Relaxed structures from a DFT study of the Ti adatom on Si-terminated C54 TiSi2(111)

They can include metastable forms and reference structures, such as a clean host or a free molecule. Learned potentials proposed many of the starting structures, and made any amorphous part.

A slab (Si88Ti33), relaxed in r2SCAN with the first 48 atoms held:
121
Lattice="-1.1573 14.2064 0 -13.072 4.7355 0 0 0 24" pbc="T T F"
Si -10.628 3.899 6.5
Si -5.871 3.899 6.5
Si -1.113 3.899 6.5
Si -9.428 8.634 6.5
Si -4.671 8.634 6.5
Si -12.985 13.37 6.5
Si -8.228 13.37 6.5
Si -3.471 13.37 6.5
Si -1.18 1.396 6.779
Si -9.495 6.131 6.779
Si -4.737 6.131 6.779
Si -13.052 10.867 6.779
Si -8.295 10.867 6.779
Si -3.537 10.867 6.779
Si -11.852 15.602 6.779
Si -7.095 15.602 6.779
Si -8.316 3.313 7.708
Si -3.559 3.313 7.708
Si -11.873 8.048 7.708
Si -7.116 8.048 7.708
Si -2.359 8.048 7.708
Si -10.673 12.784 7.708
Si -5.916 12.784 7.708
Si -1.159 12.784 7.708
Ti -11.851 5.523 8.034
Ti -7.093 5.523 8.034
Ti -2.336 5.523 8.034
Ti -10.651 10.258 8.034
Ti -5.893 10.258 8.034
Ti -1.136 10.258 8.034
Ti -9.451 14.994 8.034
Ti -4.693 14.994 8.034
Ti -5.915 2.704 8.963
Ti -1.157 2.704 8.963
Ti -9.472 7.44 8.963
Ti -4.715 7.44 8.963
Ti -13.029 12.175 8.963
Ti -8.272 12.175 8.963
Ti -3.515 12.175 8.963
Ti -11.829 16.911 8.963
Si -9.449 4.914 9.289
Si -4.692 4.914 9.289
Si -13.007 9.65 9.289
Si -8.249 9.65 9.289
Si -3.492 9.65 9.289
Si -11.807 14.385 9.289
Si -7.049 14.385 9.289
Si -2.292 14.385 9.289
Si -3.513 2.126 10.187
Si -11.849 6.875 10.182
Si -7.082 6.901 10.194
Si -2.3 6.864 10.177
Si -10.611 11.627 10.198
Si -5.884 11.612 10.211
Si -1.109 11.606 10.179
Si -9.423 16.35 10.19
Si -10.692 9.125 10.437
Si -11.873 4.375 10.465
Si -7.118 4.398 10.507
Si -2.375 4.361 10.475
Si -5.926 9.128 10.482
Si -1.172 9.115 10.463
Si -9.472 13.841 10.513
Si -4.73 13.84 10.491
Si -1.222 1.52 11.423
Si -4.68 6.191 11.38
Si -13.101 10.988 11.418
Si -3.525 10.971 11.43
Si -11.869 15.726 11.416
Si -7.125 15.718 11.43
Si -9.426 6.213 11.462
Si -8.305 10.973 11.472
Ti -3.507 8.447 11.724
Ti -9.473 3.709 11.766
Ti -4.719 3.705 11.757
Ti -13.061 8.476 11.787
Ti -8.288 8.473 11.845
Ti -11.862 13.199 11.755
Ti -2.303 13.191 11.758
Ti -7.066 13.183 11.85
Si -10.748 7.799 12.624
Ti -11.923 5.644 12.67
Ti -2.365 5.665 12.683
Si -5.749 7.829 12.725
Ti -10.81 10.389 12.682
Ti -1.153 10.416 12.684
Ti -4.747 15.137 12.706
Ti -9.512 15.19 12.72
Ti -7.113 5.714 12.757
Si -1.129 7.872 12.835
Ti -5.909 10.378 12.762
Si -2.337 3.134 12.908
Si -7.054 3.169 12.905
Si -4.593 12.56 12.912
Si -9.559 12.668 12.865
Si -12.955 17.345 12.869
Si -4.622 4.978 13.947
Si -3.417 9.736 13.914
Si -2.36 14.493 13.929
Si -9.354 5.091 13.976
Si -11.83 14.574 13.962
Si -7.174 14.624 13.967
Ti -8.44 10.845 14.136
Si -12.979 9.633 14.179
Si -4.821 2.62 14.332
Si -13.171 7.257 14.316
Si -3.557 7.351 14.316
Si -2.321 12.118 14.291
Si -12.052 12.257 14.292
Si -10.746 16.919 14.318
Si -7.2 8.596 14.365
Si -9.581 8.599 14.48
Si -6.507 12.407 14.548
Si -10.841 6.633 14.998
Si -5.795 6.747 15.047
Si -1.236 6.734 14.996
Si -2.434 1.963 15.062
Si -13.065 16.261 15.057
Si -8.361 16.312 15.101
Si -4.422 11.444 15.216
Si -10.97 10.412 15.389

A slab (Si88Ti33), relaxed in r2SCAN with the first 48 atoms held:
121
Lattice="-1.1573 14.2064 0 -13.072 4.7355 0 0 0 24" pbc="T T F"
Si -10.628 3.899 6.5
Si -5.871 3.899 6.5
Si -1.113 3.899 6.5
Si -9.428 8.634 6.5
Si -4.671 8.634 6.5
Si -12.985 13.37 6.5
Si -8.228 13.37 6.5
Si -3.471 13.37 6.5
Si -1.18 1.396 6.779
Si -9.495 6.131 6.779
Si -4.737 6.131 6.779
Si -13.052 10.867 6.779
Si -8.295 10.867 6.779
Si -3.537 10.867 6.779
Si -11.852 15.602 6.779
Si -7.095 15.602 6.779
Si -8.316 3.313 7.708
Si -3.559 3.313 7.708
Si -11.873 8.048 7.708
Si -7.116 8.048 7.708
Si -2.359 8.048 7.708
Si -10.673 12.784 7.708
Si -5.916 12.784 7.708
Si -1.159 12.784 7.708
Ti -11.851 5.523 8.034
Ti -7.093 5.523 8.034
Ti -2.336 5.523 8.034
Ti -10.651 10.258 8.034
Ti -5.893 10.258 8.034
Ti -1.136 10.258 8.034
Ti -9.451 14.994 8.034
Ti -4.693 14.994 8.034
Ti -5.915 2.704 8.963
Ti -1.157 2.704 8.963
Ti -9.472 7.44 8.963
Ti -4.715 7.44 8.963
Ti -13.029 12.175 8.963
Ti -8.272 12.175 8.963
Ti -3.515 12.175 8.963
Ti -11.829 16.911 8.963
Si -9.449 4.914 9.289
Si -4.692 4.914 9.289
Si -13.007 9.65 9.289
Si -8.249 9.65 9.289
Si -3.492 9.65 9.289
Si -11.807 14.385 9.289
Si -7.049 14.385 9.289
Si -2.292 14.385 9.289
Si -3.52 2.123 10.204
Si -11.833 6.874 10.182
Si -7.087 6.902 10.197
Si -2.3 6.856 10.174
Si -10.627 11.618 10.204
Si -5.871 11.625 10.197
Si -1.096 11.613 10.173
Si -9.429 16.355 10.195
Si -11.873 4.387 10.48
Si -7.122 4.389 10.504
Si -2.381 4.355 10.476
Si -10.687 9.136 10.46
Si -5.923 9.125 10.47
Si -1.181 9.108 10.466
Si -9.482 13.847 10.479
Si -4.728 13.849 10.469
Si -1.218 1.523 11.442
Si -4.692 6.176 11.373
Si -3.453 10.934 11.369
Si -13.113 10.996 11.425
Si -11.918 15.74 11.407
Si -9.422 6.24 11.486
Si -8.256 10.965 11.484
Si -7.111 15.671 11.48
Ti -3.521 8.431 11.717
Ti -13.065 8.463 11.745
Ti -9.486 3.718 11.783
Ti -4.746 3.69 11.765
Ti -11.866 13.198 11.778
Ti -7.078 13.18 11.827
Ti -2.289 13.2 11.758
Ti -8.271 8.5 11.86
Ti -11.894 5.685 12.706
Ti -7.105 5.656 12.749
Ti -2.409 5.674 12.678
Si -5.773 7.801 12.724
Si -10.715 7.865 12.68
Ti -10.78 10.432 12.72
Ti -5.831 10.371 12.712
Ti -1.175 10.424 12.683
Si -4.525 12.544 12.718
Ti -4.725 15.101 12.738
Ti -9.596 15.175 12.656
Si -9.567 12.646 12.8
Si -7.101 3.095 12.871
Si -2.35 3.144 12.937
Si -1.171 7.892 12.877
Si -12.971 17.357 12.898
Si -13.154 9.736 13.929
Si -3.379 9.698 13.933
Si -2.318 14.517 13.947
Si -4.628 4.902 14.011
Si -9.358 5.104 14.004
Si -11.909 14.507 13.972
Ti -7.986 11.104 14.166
Si -4.889 2.575 14.337
Si -13.127 7.343 14.34
Si -3.627 7.344 14.315
Si -12.103 12.116 14.348
Si -2.351 12.11 14.327
Si -6.075 13.214 14.307
Si -7.205 8.65 14.369
Si -10.723 16.91 14.365
Si -9.578 8.861 14.494
Si -8.348 13.77 14.485
Si -5.861 6.738 14.995
Si -1.276 6.693 15.048
Si -10.77 6.772 15.003
Si -4.617 11.432 15.042
Si -8.401 16.113 15.023
Si -2.398 1.987 15.088
Si -13.069 16.244 15.059
Si -10.14 11.197 15.28

A slab (Si88Ti33), relaxed in r2SCAN with the first 48 atoms held:
121
Lattice="-1.1573 14.2064 0 -13.072 4.7355 0 0 0 24" pbc="T T F"
Si -10.628 3.899 6.5
Si -5.871 3.899 6.5
Si -1.113 3.899 6.5
Si -9.428 8.634 6.5
Si -4.671 8.634 6.5
Si -12.985 13.37 6.5
Si -8.228 13.37 6.5
Si -3.471 13.37 6.5
Si -1.18 1.396 6.779
Si -9.495 6.131 6.779
Si -4.737 6.131 6.779
Si -13.052 10.867 6.779
Si -8.295 10.867 6.779
Si -3.537 10.867 6.779
Si -11.852 15.602 6.779
Si -7.095 15.602 6.779
Si -8.316 3.313 7.708
Si -3.559 3.313 7.708
Si -11.873 8.048 7.708
Si -7.116 8.048 7.708
Si -2.359 8.048 7.708
Si -10.673 12.784 7.708
Si -5.916 12.784 7.708
Si -1.159 12.784 7.708
Ti -11.851 5.523 8.034
Ti -7.093 5.523 8.034
Ti -2.336 5.523 8.034
Ti -10.651 10.258 8.034
Ti -5.893 10.258 8.034
Ti -1.136 10.258 8.034
Ti -9.451 14.994 8.034
Ti -4.693 14.994 8.034
Ti -5.915 2.704 8.963
Ti -1.157 2.704 8.963
Ti -9.472 7.44 8.963
Ti -4.715 7.44 8.963
Ti -13.029 12.175 8.963
Ti -8.272 12.175 8.963
Ti -3.515 12.175 8.963
Ti -11.829 16.911 8.963
Si -9.449 4.914 9.289
Si -4.692 4.914 9.289
Si -13.007 9.65 9.289
Si -8.249 9.65 9.289
Si -3.492 9.65 9.289
Si -11.807 14.385 9.289
Si -7.049 14.385 9.289
Si -2.292 14.385 9.289
Si -3.518 2.147 10.194
Si -11.839 6.876 10.195
Si -7.07 6.887 10.184
Si -2.31 6.861 10.205
Si -10.621 11.607 10.189
Si -5.878 11.609 10.192
Si -1.111 11.582 10.191
Si -9.436 16.335 10.183
Si -7.143 4.388 10.432
Si -2.371 4.346 10.494
Si -11.905 4.361 10.464
Si -10.692 9.101 10.478
Si -5.917 9.113 10.491
Si -1.167 9.09 10.492
Si -9.474 13.849 10.484
Si -4.722 13.837 10.49
Si -1.172 1.475 11.445
Si -9.56 6.275 11.409
Si -8.305 10.998 11.421
Si -3.571 10.959 11.441
Si -11.887 15.723 11.43
Si -4.761 6.231 11.451
Si -13.053 10.994 11.455
Si -7.024 15.704 11.49
Ti -9.508 3.725 11.725
Ti -2.328 13.157 11.743
Ti -4.727 3.749 11.806
Ti -13.062 8.449 11.812
Ti -3.533 8.436 11.777
Ti -8.281 8.46 11.777
Ti -11.816 13.195 11.778
Ti -7.069 13.197 11.785
Ti -7.241 5.688 12.63
Si -7.159 3.134 12.663
Ti -11.867 5.657 12.666
Ti -2.292 5.681 12.704
Ti -10.638 10.43 12.659
Ti -5.958 10.401 12.725
Ti -1.192 10.408 12.703
Ti -4.69 15.096 12.696
Ti -9.505 15.157 12.706
Si -2.357 3.103 12.871
Si -5.897 7.828 12.881
Si -10.649 7.901 12.935
Si -1.117 7.899 12.934
Si -9.392 12.623 12.899
Si -4.668 12.58 12.888
Si -13.006 17.347 12.897
Si -9.505 4.98 13.929
Si -2.221 14.415 13.929
Si -11.872 14.514 13.942
Si -3.578 9.688 14.001
Si -12.672 9.8 13.988
Si -8.305 9.769 13.977
Si -6.919 14.614 14.009
Si -3.808 4.465 14.293
Si -3.734 7.281 14.276
Si -8.366 7.379 14.339
Si -11.825 12.125 14.333
Si -2.446 12.071 14.325
Si -7.186 12.194 14.329
Si -10.733 16.809 14.338
Si -13.017 7.116 14.401
Si -6.083 4.204 14.492
Si -2.557 1.825 14.969
Si -6.108 6.583 15.018
Si -4.775 11.45 15.049
Si -8.37 16.272 14.989
Si -10.668 6.663 15.066
Si -1.105 6.692 15.06
Si -9.488 11.487 15.071
Si -13.094 16.197 15.057
Ti -1.501 4.133 15.192

A slab (Si88Ti33), relaxed in r2SCAN with the first 48 atoms held:
121
Lattice="-1.1573 14.2064 0 -13.072 4.7355 0 0 0 24" pbc="T T F"
Si -10.628 3.899 6.5
Si -5.871 3.899 6.5
Si -1.113 3.899 6.5
Si -9.428 8.634 6.5
Si -4.671 8.634 6.5
Si -12.985 13.37 6.5
Si -8.228 13.37 6.5
Si -3.471 13.37 6.5
Si -1.18 1.396 6.779
Si -9.495 6.131 6.779
Si -4.737 6.131 6.779
Si -13.052 10.867 6.779
Si -8.295 10.867 6.779
Si -3.537 10.867 6.779
Si -11.852 15.602 6.779
Si -7.095 15.602 6.779
Si -8.316 3.313 7.708
Si -3.559 3.313 7.708
Si -11.873 8.048 7.708
Si -7.116 8.048 7.708
Si -2.359 8.048 7.708
Si -10.673 12.784 7.708
Si -5.916 12.784 7.708
Si -1.159 12.784 7.708
Ti -11.851 5.523 8.034
Ti -7.093 5.523 8.034
Ti -2.336 5.523 8.034
Ti -10.651 10.258 8.034
Ti -5.893 10.258 8.034
Ti -1.136 10.258 8.034
Ti -9.451 14.994 8.034
Ti -4.693 14.994 8.034
Ti -5.915 2.704 8.963
Ti -1.157 2.704 8.963
Ti -9.472 7.44 8.963
Ti -4.715 7.44 8.963
Ti -13.029 12.175 8.963
Ti -8.272 12.175 8.963
Ti -3.515 12.175 8.963
Ti -11.829 16.911 8.963
Si -9.449 4.914 9.289
Si -4.692 4.914 9.289
Si -13.007 9.65 9.289
Si -8.249 9.65 9.289
Si -3.492 9.65 9.289
Si -11.807 14.385 9.289
Si -7.049 14.385 9.289
Si -2.292 14.385 9.289
Si -3.535 2.162 10.212
Si -11.823 6.861 10.175
Si -7.098 6.887 10.181
Si -2.296 6.874 10.201
Si -10.621 11.615 10.188
Si -5.874 11.615 10.202
Si -1.116 11.592 10.203
Si -9.426 16.331 10.189
Si -2.368 4.348 10.47
Si -11.895 4.359 10.466
Si -7.14 4.374 10.463
Si -10.686 9.111 10.465
Si -5.935 9.119 10.506
Si -1.163 9.099 10.507
Si -9.471 13.848 10.487
Si -4.721 13.864 10.511
Si -4.837 6.3 11.255
Si -1.191 1.498 11.432
Si -9.532 6.251 11.421
Si -13.04 10.978 11.417
Si -8.308 10.991 11.43
Si -3.568 10.98 11.442
Si -11.884 15.715 11.434
Si -7.029 15.733 11.505
Ti -9.49 3.71 11.742
Ti -13.034 8.439 11.719
Ti -3.531 8.428 11.842
Ti -8.304 8.458 11.762
Ti -11.816 13.182 11.805
Ti -7.08 13.202 11.779
Ti -2.325 13.186 11.77
Ti -4.719 3.804 11.855
Ti -2.278 5.669 12.634
Ti -11.887 5.666 12.654
Ti -7.195 5.675 12.699
Ti -10.663 10.411 12.677
Ti -5.953 10.425 12.74
Ti -1.188 10.413 12.719
Ti -9.506 15.151 12.71
Si -7.13 3.129 12.773
Ti -4.703 15.16 12.755
Si -2.287 3.168 12.873
Si -10.645 7.875 12.872
Si -1.051 7.865 12.933
Si -9.396 12.607 12.896
Si -4.667 12.624 12.92
Si -12.991 17.349 12.896
Si -5.992 7.937 12.964
Si -4.66 5.914 13.543
Si -9.568 4.984 13.929
Si -12.907 9.686 13.882
Si -8.28 9.748 13.981
Si -3.601 9.842 13.966
Si -11.88 14.489 13.982
Si -2.214 14.488 13.96
Si -6.965 14.582 14.012
Si -13.055 7.312 14.316
Si -8.464 7.365 14.305
Si -2.425 12.113 14.349
Si -7.196 12.18 14.327
Si -10.747 16.804 14.335
Si -3.036 7.559 14.43
Si -11.845 12.061 14.365
Si -5.891 4.066 14.638
Ti -3.297 4.335 14.885
Si -10.752 6.687 15.035
Si -8.419 16.193 15.019
Si -2.282 1.979 15.055
Si -9.492 11.461 15.059
Si -4.779 11.536 15.115
Si -13.093 16.203 15.063
Si -6.313 6.481 15.227
Si -1.033 6.499 15.21
